Relaxed point defects in Zn3InAlO6 (R3m)

Each is one defect in a periodic cell, named by the atoms that it adds and removes. Nearby atoms may have rearranged, and its site needn't be the most stable one. Unless it was free, the lattice is the bulk crystal's, which may come from another functional.

Al in place of one O atom (Al10In9O53Zn27, charge +4, atomic moments summing to 0.6 μB), loosely relaxed in r2SCAN:
99
Lattice="-4.8729 -8.4402 0 4.8729 -8.4402 0 1.6243 -4.689 13.7613" pbc="T T T"
Zn -1.582 -8.472 0.002
Zn 1.642 -8.484 0.034
Zn 0.028 -5.627 0.001
Zn -1.616 -2.837 0.013
Zn -3.136 -5.588 0.113
Zn 3.18 -5.565 0.176
Zn 0.039 -0.155 0.182
O 0.02 -15.037 0.455
O 0.02 -9.41 0.635
O -1.556 -6.601 0.638
O 1.635 -12.167 0.664
O -1.627 -12.129 0.675
O -3.162 -9.449 0.673
O 3.239 -9.438 0.686
O 1.599 -6.604 0.652
O 0.016 -3.763 0.657
O 1.622 -14.097 2.438
O 0.034 -16.871 2.474
Al 0.022 -15.008 2.489
O -1.588 -14.071 2.458
Al -1.602 -12.188 2.537
Al 1.613 -12.212 2.525
Al -3.205 -9.382 2.526
Al 0.026 -9.406 2.509
Al 3.253 -9.391 2.533
O -1.591 -8.461 2.541
O 1.634 -8.463 2.525
Al -1.611 -6.589 2.501
Al 1.646 -6.597 2.512
Al 0.002 -3.775 2.529
O -3.266 -11.276 2.618
O 0.001 -11.27 2.55
O 3.272 -11.292 2.602
O 0.02 -5.624 2.578
O 0.009 -14.979 4.366
O 1.588 -12.247 4.393
O 0.046 -9.407 4.405
O -3.229 -9.339 4.43
O 3.288 -9.345 4.393
O -1.662 -6.567 4.363
O 1.709 -6.588 4.375
O -1.618 -12.208 4.457
O 0.006 -3.778 4.578
Zn -3.221 -11.209 4.837
Zn 3.145 -11.214 4.912
Zn 0.028 -5.789 4.905
Zn 0.013 -16.827 4.995
Zn 0.023 -11.26 5.047
Zn -1.549 -8.43 4.965
Zn 1.642 -8.446 5.018
Zn -1.59 -14.087 5.06
Zn 1.626 -14.09 5.061
Zn 4.762 -12.32 6.794
O 3.2 -11.241 6.932
O -1.459 -8.367 6.947
O 0.059 -5.731 6.919
O 0.009 -16.789 6.978
O 1.646 -14.06 7.03
O 1.664 -8.428 7.005
O -1.651 -13.981 7.06
O -0.047 -11.259 7.058
O -3.463 -11.131 7.369
Zn 1.74 -17.407 7.455
Zn -1.704 -12.114 7.504
Zn 3.255 -9.348 7.494
Zn -0.014 -14.913 7.65
Zn 3.29 -14.942 7.637
Zn 0.071 -9.377 7.632
Zn 1.616 -12.191 7.654
Zn 1.652 -6.576 7.654
Al 5.436 -10.71 8.902
O 3.89 -9.818 9.331
O 1.668 -17.904 9.509
O 0.038 -15.046 9.603
O 3.309 -15.032 9.584
O 1.706 -12.21 9.616
O 0.062 -9.422 9.601
O 1.677 -6.623 9.614
O 5.227 -12.122 9.885
In 0.058 -16.881 10.742
In 3.275 -16.925 10.658
In -1.571 -14.128 10.693
In 1.686 -14.106 10.687
In 4.918 -14.122 10.707
In 0.047 -11.305 10.665
In 3.272 -11.319 10.825
In 1.574 -8.435 10.788
In 1.6 -19.812 11.639
O 1.685 -16.002 11.777
O 0.029 -13.157 11.776
O 3.323 -13.183 11.814
O -1.519 -10.329 11.83
O 1.663 -10.31 11.771
O 3.264 -7.601 11.753
O -0.027 -7.539 11.821
O 4.79 -10.231 11.949
O 1.71 -4.954 11.946
Zn 3.25 -7.531 13.741
Zn 1.641 -15.956 13.754

Al in place of one Zn atom (Al10In9O54Zn26, charge +1), loosely relaxed in r2SCAN:
99
Lattice="-4.8729 -8.4402 0 4.8729 -8.4402 0 1.6243 -4.689 13.7613" pbc="T T T"
Zn -1.612 -8.43 0
Zn 3.237 -5.616 0
Zn 1.626 -2.826 0.001
Al -0.002 -16.879 0.074
O 0.001 -15.149 0.585
O -1.617 -12.186 0.632
O 1.617 -12.185 0.631
O 0 -9.385 0.631
O -3.376 -9.303 0.586
O 3.372 -9.306 0.585
O -1.627 -6.563 0.635
O 1.625 -6.563 0.635
O 0 -3.749 0.635
O -0.002 -16.881 2.48
Al 0 -15.011 2.531
O -1.599 -14.075 2.473
O 1.599 -14.075 2.475
Al -1.618 -12.189 2.508
Al 1.619 -12.189 2.508
O 0 -11.256 2.512
O -3.242 -11.23 2.474
O 3.241 -11.231 2.475
Al -3.254 -9.377 2.53
Al 0.001 -9.389 2.507
Al 3.253 -9.378 2.53
O -1.643 -8.461 2.475
O 1.642 -8.461 2.474
Al -1.627 -6.568 2.502
Al 1.629 -6.568 2.503
O 0 -5.628 2.505
Al 0.001 -3.748 2.504
O -0.001 -15.019 4.391
O -1.632 -12.203 4.378
O 1.637 -12.199 4.378
O -3.256 -9.38 4.392
O 0.006 -9.372 4.378
O 3.257 -9.379 4.393
O -1.627 -6.574 4.368
O 1.636 -6.573 4.37
O 0.004 -3.745 4.371
Zn 1.63 -14.076 5.041
Zn 0.003 -11.262 5.031
Zn -1.62 -8.447 5.042
Zn 0.007 -5.632 5.027
Zn 0.002 -16.888 5.072
Zn -1.622 -14.075 5.056
Zn -3.244 -11.262 5.055
Zn 3.257 -11.262 5.052
Zn 1.63 -8.443 5.053
O -0.001 -16.88 7.022
O -1.63 -14.064 7.018
O 1.623 -14.066 7.001
O -3.248 -11.257 7.017
O -0.011 -11.257 7.001
O 3.256 -11.257 7.016
O -1.626 -8.438 7.001
O 1.622 -8.429 7.017
O 0.006 -5.621 6.997
Zn 1.627 -17.818 7.642
Zn -0.001 -15 7.642
Zn 3.252 -15 7.63
Zn 1.619 -12.19 7.63
Zn -0.005 -9.378 7.631
Zn 3.244 -9.377 7.639
Zn -1.629 -12.192 7.668
Zn 4.878 -12.194 7.667
Zn 1.62 -6.555 7.668
O 1.622 -17.827 9.599
O -0.01 -14.999 9.6
O 3.253 -14.998 9.592
O -1.657 -12.207 9.643
O 1.622 -12.187 9.595
O 4.9 -12.208 9.643
O -0.002 -9.378 9.597
O 3.245 -9.375 9.601
O 1.622 -6.527 9.644
In 1.623 -19.682 10.735
In 0.003 -16.877 10.686
In 3.243 -16.877 10.683
In -1.613 -14.068 10.736
In 1.621 -14.065 10.682
In 4.861 -14.07 10.733
In -0.001 -11.254 10.701
In 3.247 -11.25 10.7
In 1.624 -8.44 10.7
O 1.626 -15.938 11.789
O 0.004 -13.128 11.82
O 3.247 -13.128 11.816
O -1.623 -10.311 11.817
O 1.624 -10.314 11.804
O 4.874 -10.312 11.819
O -0.001 -7.502 11.816
O 3.252 -7.5 11.82
O 1.624 -4.689 12.022
Zn 1.624 -15.941 13.727
Zn 1.624 -10.314 13.749
Zn 3.235 -13.119 13.759
Zn -1.614 -10.305 13.76
Zn 0 -7.517 13.76

In in place of one O atom (Al9In10O53Zn27, charge +1), loosely relaxed in r2SCAN:
99
Lattice="-4.8729 -8.4402 0 4.8729 -8.4402 0 1.6243 -4.689 13.7613" pbc="T T T"
Zn 1.624 -14.038 0.108
Zn -1.585 -8.482 0.138
Zn 4.865 -8.46 0.079
Zn 0.039 -5.609 0.076
Zn 3.21 -5.581 0.075
O -0.031 -14.987 0.644
O 3.229 -9.383 0.649
O -1.61 -6.559 0.635
O 0.015 -3.717 0.644
O -1.637 -12.153 0.698
O 1.608 -12.153 0.659
O -3.252 -9.403 0.673
O 0.06 -9.418 0.695
O 1.639 -6.592 0.672
O -0.017 -16.877 2.495
Al 0.014 -15.009 2.505
O 1.63 -14.065 2.486
Al 1.635 -12.186 2.514
O 3.236 -11.24 2.501
Al -3.248 -9.351 2.51
Al 0.02 -9.367 2.535
Al 3.242 -9.381 2.517
O -1.607 -8.429 2.494
Al -1.615 -6.556 2.521
Al 1.604 -6.581 2.522
O -0.002 -5.626 2.484
Al -0.034 -3.755 2.494
O -1.629 -14.055 2.573
Al -1.633 -12.18 2.559
O -3.258 -11.252 2.597
O -0.015 -11.261 2.604
O 1.638 -8.442 2.553
O -0.098 -3.795 4.346
O 0.065 -15.029 4.367
O 1.663 -12.218 4.378
O 3.263 -9.384 4.407
O -3.24 -9.281 4.358
O -0.009 -9.322 4.4
O -1.62 -6.55 4.385
O 1.564 -6.575 4.385
O -1.641 -12.198 4.504
Zn -3.431 -11.159 4.823
Zn -1.613 -14.235 4.889
Zn 0.108 -11.191 4.921
Zn 1.64 -8.442 5.041
Zn -0.002 -16.881 5.064
Zn 1.648 -14.065 5.062
Zn 3.236 -11.253 5.081
Zn -1.624 -8.401 5.062
Zn -0.02 -5.615 5.075
Zn -1.749 -12.225 6.579
O -3.467 -11.194 6.761
O -1.621 -14.133 6.876
O 0.072 -11.225 6.906
O 0.001 -16.853 7.026
O 1.627 -14.044 7.021
O 3.223 -11.246 7.043
O -1.63 -8.407 7.023
O 1.652 -8.401 7.01
O -0.003 -5.605 7.035
Zn 1.597 -17.819 7.608
Zn -0.001 -14.971 7.637
Zn 3.259 -9.37 7.639
Zn 0.038 -9.296 7.586
Zn 1.632 -6.521 7.644
Zn 3.242 -14.978 7.654
Zn 1.619 -12.184 7.681
Zn 4.852 -12.172 7.678
In -1.528 -11.281 8.847
O 1.631 -17.887 9.648
O 0.026 -14.981 9.588
O 3.277 -15.018 9.609
O -0.041 -9.48 9.615
O 3.236 -9.367 9.602
O 1.646 -6.531 9.6
O 1.589 -12.175 9.652
O 4.939 -12.142 9.652
In 3.253 -16.881 10.724
In -0.013 -16.839 10.677
In 1.666 -14.085 10.694
In 4.89 -14.06 10.694
In -1.571 -13.957 10.72
In 3.239 -11.245 10.674
In 1.63 -8.419 10.683
In 1.514 -19.658 11.04
In 0.079 -11.335 11.107
O 1.633 -15.969 11.802
O 3.282 -13.111 11.793
O 0.014 -7.518 11.794
O 3.247 -7.443 11.777
O -1.643 -10.284 11.911
O 1.682 -10.259 11.875
O 4.768 -10.231 11.886
O 1.59 -4.699 11.888
O 0.152 -13.259 11.979
Zn -1.618 -15.932 13.717
Zn 1.611 -15.938 13.745
Zn 3.252 -13.14 13.738
Zn 4.869 -15.93 13.756

In in place of one O atom (Al9In10O53Zn27, charge +3), relaxed in r2SCAN:
99
Lattice="-4.8729 -8.4402 0 4.8729 -8.4402 0 1.6243 -4.689 13.7613" pbc="T T T"
Zn 1.638 -8.455 0.008
Zn -0.012 -16.651 0.141
Zn 3.052 -11.355 0.145
In -2.62 -11.619 0.176
O -3.274 -9.515 0.584
O 0.02 -9.44 0.639
O 3.318 -9.416 0.603
O -1.598 -6.587 0.635
O 1.691 -6.559 0.638
O 0.106 -3.666 0.578
O 0.004 -14.859 0.7
O 1.501 -12.262 0.697
O 0.034 -16.857 2.445
O 3.249 -11.298 2.444
O -1.606 -13.958 2.528
O -3.105 -11.341 2.488
O -0.088 -11.328 2.53
Al -3.223 -9.391 2.511
Al 0.001 -9.406 2.514
Al 3.268 -9.391 2.51
O -1.627 -8.469 2.463
O 1.645 -8.456 2.474
Al -1.596 -6.582 2.518
Al 1.649 -6.557 2.516
O 0.025 -5.615 2.459
Al 0.024 -3.772 2.515
Al 0.029 -14.96 2.574
O 1.663 -14.089 2.56
Al 1.601 -12.236 2.572
Al -1.582 -12.22 2.972
O 0.002 -15.007 4.414
O 1.633 -12.183 4.409
O -3.247 -9.416 4.356
O 0.016 -9.403 4.368
O 3.281 -9.4 4.357
O -1.567 -6.59 4.379
O 1.656 -6.568 4.374
O 0.034 -3.738 4.36
O -1.61 -12.204 4.71
Zn 0.019 -16.896 5.047
Zn -1.613 -8.46 5.034
Zn 1.643 -8.457 5.023
Zn 1.681 -14.087 5.053
Zn 3.276 -11.264 5.061
Zn 0.03 -5.627 5.054
Zn -1.616 -14.167 5.185
Zn -3.306 -11.22 5.166
Zn 0.089 -11.211 5.172
O 0.031 -16.909 6.998
O 1.661 -14.082 7.009
O 3.277 -11.282 7.013
O -1.604 -8.457 6.989
O 1.649 -8.467 6.991
O 0.023 -5.633 7.012
O -1.6 -14.106 7.117
O -3.245 -11.26 7.086
O 0.046 -11.262 7.098
Zn 0.058 -15.043 7.624
Zn 3.275 -15.028 7.625
Zn -1.603 -12.196 7.627
Zn 0.012 -9.375 7.635
Zn 3.278 -9.405 7.609
Zn 1.619 -6.602 7.631
Zn 1.655 -17.817 7.657
Zn 1.667 -12.222 7.674
Zn 4.885 -12.211 7.673
O 1.682 -17.844 9.605
O 0.064 -15.054 9.594
O 3.291 -15.049 9.607
O -1.604 -12.183 9.609
O 1.668 -12.217 9.632
O 4.926 -12.209 9.636
O 0.01 -9.392 9.607
O 3.312 -9.41 9.586
O 1.643 -6.589 9.608
In 0.061 -16.916 10.641
In -1.549 -14.066 10.556
In 4.878 -14.077 10.649
In 1.665 -8.508 10.579
In 1.67 -19.712 10.697
In 3.29 -16.905 10.7
In 1.67 -14.089 10.717
In 0.046 -11.281 10.715
In 3.288 -11.281 10.724
O 1.673 -15.979 11.797
O 0.015 -13.174 11.795
O 3.298 -13.161 11.824
O -1.584 -10.334 11.81
O 1.67 -10.309 11.803
O 4.931 -10.33 11.796
O 3.224 -7.483 11.831
O 0.14 -7.485 11.913
O 1.682 -4.821 11.908
Zn 1.76 -6.636 12.893
Zn 0.027 -18.73 13.734
Zn 1.615 -15.977 13.732
Zn 0.024 -13.151 13.737
Zn -1.566 -10.345 13.738
Zn 1.651 -10.339 13.747

In in place of one O atom (Al9In10O53Zn27, charge +5), loosely relaxed in r2SCAN:
99
Lattice="-4.8729 -8.4402 0 4.8729 -8.4402 0 1.6243 -4.689 13.7613" pbc="T T T"
Zn -0.017 -11.274 0.019
Zn -1.608 -2.843 0.036
Zn 1.633 -14.082 0.112
Zn -1.618 -8.491 0.085
Zn 0.04 -5.617 0.105
Zn 3.21 -5.611 0.096
Zn 1.636 -2.859 0.057
Zn 0.006 -0.054 0.093
O -0.019 -15.025 0.609
O 1.609 -12.194 0.626
O 0.013 -9.416 0.643
O 3.238 -9.409 0.626
O -1.604 -6.598 0.605
O -1.614 -12.192 0.702
O -3.239 -9.428 0.664
O 1.634 -6.61 0.663
O 0.015 -3.746 0.684
O -0.001 -16.905 2.512
Al 0.023 -15.025 2.488
O 1.643 -14.087 2.482
Al -1.619 -12.211 2.547
Al 1.643 -12.221 2.513
O 3.24 -11.288 2.525
Al -3.241 -9.384 2.527
Al 0.005 -9.384 2.512
Al 3.243 -9.421 2.499
O -1.619 -8.457 2.532
O 1.624 -8.476 2.541
Al -1.618 -6.585 2.527
Al 1.598 -6.596 2.508
O -0.02 -5.645 2.517
Al -0.02 -3.78 2.54
O -1.621 -14.077 2.573
O -3.235 -11.275 2.626
O -0.001 -11.274 2.606
O 0.074 -15.02 4.358
O 1.658 -12.244 4.426
O 3.261 -9.438 4.384
O -3.248 -9.34 4.446
O 0 -9.349 4.446
O -1.627 -6.586 4.43
O 1.56 -6.581 4.373
O -0.026 -3.792 4.44
O -1.615 -12.217 4.545
Zn -0.048 -16.871 4.945
Zn -1.618 -14.307 4.871
Zn -3.346 -11.207 4.867
Zn 0.116 -11.211 4.858
Zn 1.682 -8.443 4.938
Zn -1.617 -8.433 5.029
Zn 1.646 -14.095 5.072
Zn 3.249 -11.281 5.066
Zn -0.018 -5.654 5.068
Zn -1.622 -12.369 6.544
O -0.17 -16.761 6.935
O -1.622 -14.171 6.92
O 1.79 -8.324 6.93
O 1.626 -14.069 7.061
O 3.248 -11.284 7.063
O -3.164 -11.193 7.111
O -0.085 -11.193 7.114
O -1.625 -8.568 7.126
O -0.002 -5.627 7.059
Zn 1.372 -17.579 7.434
Zn 0.249 -9.143 7.425
Zn 3.244 -9.418 7.643
Zn 3.249 -14.991 7.677
Zn -0.015 -14.941 7.676
Zn 1.628 -12.209 7.692
Zn 4.868 -12.208 7.694
Zn 1.637 -6.501 7.674
In -1.628 -10.532 8.478
O 1.722 -17.989 9.554
O 3.245 -15.066 9.627
O -0.042 -15.007 9.63
O -0.102 -9.551 9.558
O 3.243 -9.4 9.598
O 1.658 -6.567 9.633
O 1.511 -12.171 9.66
O 4.978 -12.175 9.663
In -0.029 -16.897 10.707
In 1.623 -14.093 10.688
In 4.87 -14.095 10.698
In 3.246 -11.281 10.676
In 1.649 -8.455 10.718
In 3.249 -16.865 10.83
In -1.629 -14.22 10.868
In 1.48 -19.7 11.062
In 0.142 -11.257 11.065
O 1.581 -15.991 11.791
O -0.058 -13.18 11.82
O 3.246 -13.143 11.773
O -1.627 -10.399 11.801
O 0.038 -7.554 11.799
O 1.683 -4.738 11.829
O 1.725 -10.258 11.877
O 4.773 -10.252 11.876
O 3.254 -7.597 11.865
Zn 3.251 -13.157 13.756

In in place of one O atom (Al9In10O53Zn27, charge -1), loosely relaxed in r2SCAN:
99
Lattice="-4.8729 -8.4402 0 4.8729 -8.4402 0 1.6243 -4.689 13.7613" pbc="T T T"
Zn -1.627 -14.047 0.007
Zn -3.235 -11.271 0.015
Zn 4.858 -8.445 0.049
Zn 1.63 -14.028 0.119
Zn -1.58 -8.463 0.137
Zn 0.036 -5.616 0.06
O -0.022 -14.991 0.665
O -1.619 -12.189 0.71
O 1.616 -12.136 0.696
O -3.25 -9.406 0.667
O 0.052 -9.423 0.706
O 3.236 -9.395 0.65
O -1.603 -6.554 0.663
O 1.656 -6.582 0.66
O 0.002 -3.727 0.661
O -0.019 -16.889 2.48
Al 0.021 -15.02 2.503
O 1.636 -14.066 2.482
Al 1.648 -12.188 2.529
O 3.249 -11.236 2.519
Al 0.02 -9.364 2.534
Al 3.244 -9.384 2.516
Al -3.252 -9.349 2.503
O 1.644 -8.451 2.521
O -1.615 -8.432 2.482
Al -1.613 -6.561 2.532
Al 1.602 -6.593 2.504
O 0.001 -5.631 2.48
Al -0.036 -3.763 2.504
O -1.631 -14.069 2.586
Al -1.626 -12.192 2.567
O -3.256 -11.256 2.59
O -0.01 -11.263 2.62
O 0.083 -15.047 4.34
O -3.244 -9.276 4.339
O 1.534 -6.614 4.348
O -0.086 -3.812 4.347
O 1.69 -12.242 4.372
O 3.255 -9.379 4.403
O -0.007 -9.302 4.374
O -1.622 -6.567 4.385
O -1.637 -12.198 4.483
Zn -1.63 -14.26 4.84
Zn -3.423 -11.155 4.835
Zn 0.142 -11.178 4.902
Zn -0.004 -16.879 5.097
Zn 1.641 -14.086 5.085
Zn 3.248 -11.251 5.098
Zn -1.628 -8.422 5.088
Zn 1.632 -8.449 5.096
Zn -0.012 -5.637 5.083
Zn -1.711 -12.229 6.574
O -3.476 -11.151 6.742
O -1.656 -14.293 6.753
O 0.125 -11.174 6.826
O 0.002 -16.87 7.032
O 1.616 -14.068 7.028
O 3.217 -11.265 7.041
O 1.606 -8.456 7.044
O -1.624 -8.445 7.029
O -0.01 -5.637 7.027
Zn 3.255 -9.378 7.646
Zn 1.618 -17.871 7.666
Zn -0.052 -14.974 7.674
Zn 3.23 -15.011 7.669
Zn 1.576 -12.19 7.681
Zn 4.877 -12.181 7.654
Zn -0.016 -9.41 7.673
Zn 1.633 -6.565 7.654
In -1.563 -12.154 8.955
O 1.609 -17.711 9.601
O 0.038 -15.033 9.62
O 3.288 -14.995 9.614
O 4.833 -12.2 9.6
O -0.009 -9.473 9.648
O 3.233 -9.382 9.608
O 1.651 -6.555 9.613
O 1.561 -12.159 9.654
In 0.001 -16.871 10.692
In 3.253 -16.872 10.695
In 1.649 -14.074 10.689
In 4.901 -14.049 10.706
In 3.242 -11.259 10.681
In 1.619 -8.442 10.672
In 1.62 -19.624 10.817
In -1.551 -14.082 10.886
In 0.027 -11.26 11.059
O 1.639 -15.937 11.836
O 3.264 -13.12 11.815
O 4.847 -10.294 11.838
O 0.025 -7.502 11.801
O 3.248 -7.541 11.847
O 1.7 -10.268 11.884
O 1.596 -4.717 11.889
O 0.155 -13.193 11.995
O -1.587 -10.18 11.972
Zn 1.623 -15.947 13.747
Zn 4.865 -15.939 13.732
Zn 3.254 -13.152 13.741

In in place of one O atom (Al9In10O53Zn27, charge +2, atomic moments summing to 0.7 μB), loosely relaxed in r2SCAN:
99
Lattice="-4.8729 -8.4402 0 4.8729 -8.4402 0 1.6243 -4.689 13.7613" pbc="T T T"
Zn 1.624 -14.034 0.105
Zn -1.61 -8.474 0.096
Zn 4.873 -8.471 0.065
Zn 0.039 -5.588 0.093
Zn 3.214 -5.595 0.077
O -0.023 -15.001 0.634
O 3.232 -9.382 0.641
O -1.608 -6.561 0.623
O -1.634 -12.166 0.693
O 1.608 -12.148 0.654
O -3.247 -9.407 0.669
O 0.027 -9.405 0.669
O 1.633 -6.59 0.67
O 0.014 -3.702 0.662
O -0.009 -16.886 2.501
Al 0.021 -15.015 2.496
O 1.631 -14.056 2.483
Al 1.631 -12.181 2.517
O 3.238 -11.244 2.524
Al -3.243 -9.361 2.517
Al 0.004 -9.367 2.522
Al 3.241 -9.383 2.513
O 1.626 -8.451 2.542
O -1.617 -8.423 2.503
Al -1.618 -6.551 2.516
Al 1.596 -6.583 2.515
O -0.007 -5.612 2.496
Al -0.022 -3.741 2.519
O -1.627 -14.065 2.576
Al -1.63 -12.187 2.551
O -3.244 -11.253 2.609
O -0.018 -11.257 2.598
O 0.078 -15.033 4.362
O 1.649 -12.206 4.398
O 3.258 -9.378 4.406
O -3.232 -9.304 4.384
O -0.018 -9.329 4.406
O 1.548 -6.584 4.378
O -1.624 -6.539 4.388
O -0.057 -3.764 4.392
O -1.627 -12.215 4.508
Zn -1.618 -14.289 4.862
Zn -3.382 -11.16 4.894
Zn 0.099 -11.182 4.929
Zn 0 -16.885 5.039
Zn 1.633 -8.447 5.025
Zn 1.647 -14.06 5.062
Zn 3.236 -11.244 5.074
Zn -1.624 -8.387 5.054
Zn -0.023 -5.611 5.068
Zn -1.692 -12.345 6.533
O -1.617 -14.204 6.873
O -3.285 -11.221 6.917
O -0.006 -16.868 7.006
O 1.615 -14.021 7.027
O -0.035 -11.233 6.992
O 3.233 -11.249 7.046
O -1.626 -8.391 7.028
O 1.652 -8.42 6.998
O 0.007 -5.587 7.033
Zn 1.597 -17.744 7.614
Zn 0.017 -14.996 7.637
Zn 3.242 -14.947 7.647
Zn 3.257 -9.372 7.64
Zn 0.038 -9.253 7.595
Zn 1.615 -6.546 7.635
Zn 1.616 -12.167 7.69
Zn 4.868 -12.162 7.681
In -1.54 -11.276 8.815
O 1.661 -17.901 9.627
O 0.01 -14.98 9.587
O 3.26 -15.007 9.602
O -0.058 -9.499 9.61
O 3.238 -9.364 9.599
O 1.631 -6.537 9.591
O 1.56 -12.147 9.664
O 4.933 -12.144 9.652
In 3.249 -16.865 10.728
In -0.01 -16.848 10.679
In 1.644 -14.071 10.691
In 4.875 -14.059 10.694
In -1.604 -14.028 10.71
In 3.248 -11.239 10.68
In 1.633 -8.412 10.686
In 1.509 -19.656 11.024
In 0.108 -11.263 11.099
O 1.621 -15.956 11.794
O 3.26 -13.108 11.79
O 0.013 -7.515 11.789
O 3.251 -7.461 11.783
O 0.048 -13.199 11.899
O -1.631 -10.307 11.887
O 1.711 -10.232 11.886
O 4.781 -10.23 11.882
O 1.629 -4.701 11.852
Zn -1.616 -15.94 13.728
Zn 1.606 -15.94 13.747
Zn 3.247 -13.141 13.746
Zn 4.873 -15.933 13.758

In in place of one O atom (Al9In10O53Zn27, charge +4, atomic moments summing to 0.7 μB), loosely relaxed in r2SCAN:
99
Lattice="-4.8729 -8.4402 0 4.8729 -8.4402 0 1.6243 -4.689 13.7613" pbc="T T T"
Zn 1.637 -2.851 0.027
Zn -1.613 -2.836 0.01
Zn 1.634 -14.06 0.113
Zn -1.618 -8.487 0.085
Zn 0.043 -5.606 0.099
Zn 3.214 -5.613 0.09
Zn 0.007 -0.057 0.089
O -0.017 -15.025 0.615
O 1.61 -12.171 0.638
O 0.012 -9.419 0.643
O 3.238 -9.409 0.631
O -1.601 -6.587 0.608
O -1.616 -12.191 0.694
O -3.237 -9.429 0.665
O 1.635 -6.607 0.664
O 0.012 -3.731 0.677
O 0 -16.908 2.507
Al 0.028 -15.031 2.49
O 1.637 -14.072 2.477
Al -1.619 -12.209 2.546
Al 1.636 -12.202 2.517
O 3.243 -11.276 2.537
Al -3.237 -9.384 2.526
Al 0.001 -9.383 2.513
Al 3.243 -9.411 2.51
O 1.623 -8.477 2.533
O -1.619 -8.443 2.518
Al -1.616 -6.569 2.518
Al 1.598 -6.602 2.511
O -0.009 -5.631 2.509
Al -0.014 -3.766 2.536
O -1.62 -14.083 2.576
O -3.232 -11.275 2.617
O -0.011 -11.271 2.603
O 0.088 -15.042 4.359
O 1.644 -12.22 4.421
O 3.258 -9.407 4.402
O -3.232 -9.342 4.424
O -0.015 -9.344 4.423
O 1.555 -6.6 4.377
O -1.625 -6.55 4.403
O -0.023 -3.776 4.433
O -1.618 -12.228 4.533
Zn -1.612 -14.324 4.854
Zn -3.342 -11.197 4.902
Zn 0.099 -11.193 4.903
Zn -0.014 -16.891 4.998
Zn 1.648 -8.459 4.997
Zn -1.619 -8.395 5.034
Zn 1.646 -14.076 5.066
Zn 3.246 -11.268 5.066
Zn -0.014 -5.639 5.066
Zn -1.628 -12.409 6.529
O -1.621 -14.229 6.893
O -0.068 -16.837 6.981
O 1.606 -14.025 7.046
O -1.627 -8.417 7.043
O 1.689 -8.402 6.982
O 0.016 -5.588 7.047
O 3.247 -11.269 7.058
O -3.142 -11.212 7.095
O -0.113 -11.212 7.093
Zn 1.529 -17.631 7.529
Zn 0.089 -9.192 7.528
Zn 0.008 -14.984 7.649
Zn 3.246 -14.939 7.642
Zn 3.247 -9.392 7.632
Zn 1.617 -6.545 7.647
Zn 1.612 -12.168 7.69
Zn 4.877 -12.174 7.691
In -1.625 -11.001 8.723
O 1.748 -17.992 9.553
O -0.035 -15 9.61
O 3.245 -15.03 9.603
O -0.125 -9.553 9.557
O 3.245 -9.392 9.594
O 1.652 -6.56 9.613
O 1.52 -12.156 9.666
O 4.968 -12.162 9.667
In -0.014 -16.898 10.681
In 1.624 -14.084 10.679
In 4.867 -14.086 10.69
In 3.248 -11.271 10.676
In 1.636 -8.454 10.692
In 3.248 -16.865 10.756
In -1.627 -14.179 10.814
In 1.501 -19.699 11.077
In 0.121 -11.256 11.083
O 1.594 -15.987 11.768
O -0.049 -13.188 11.83
O 3.245 -13.135 11.779
O 3.255 -7.571 11.832
O 0.025 -7.548 11.778
O 1.674 -4.746 11.837
O -1.627 -10.352 11.851
O 1.719 -10.253 11.876
O 4.782 -10.25 11.874
Zn 1.609 -15.963 13.75
Zn 3.251 -13.159 13.757
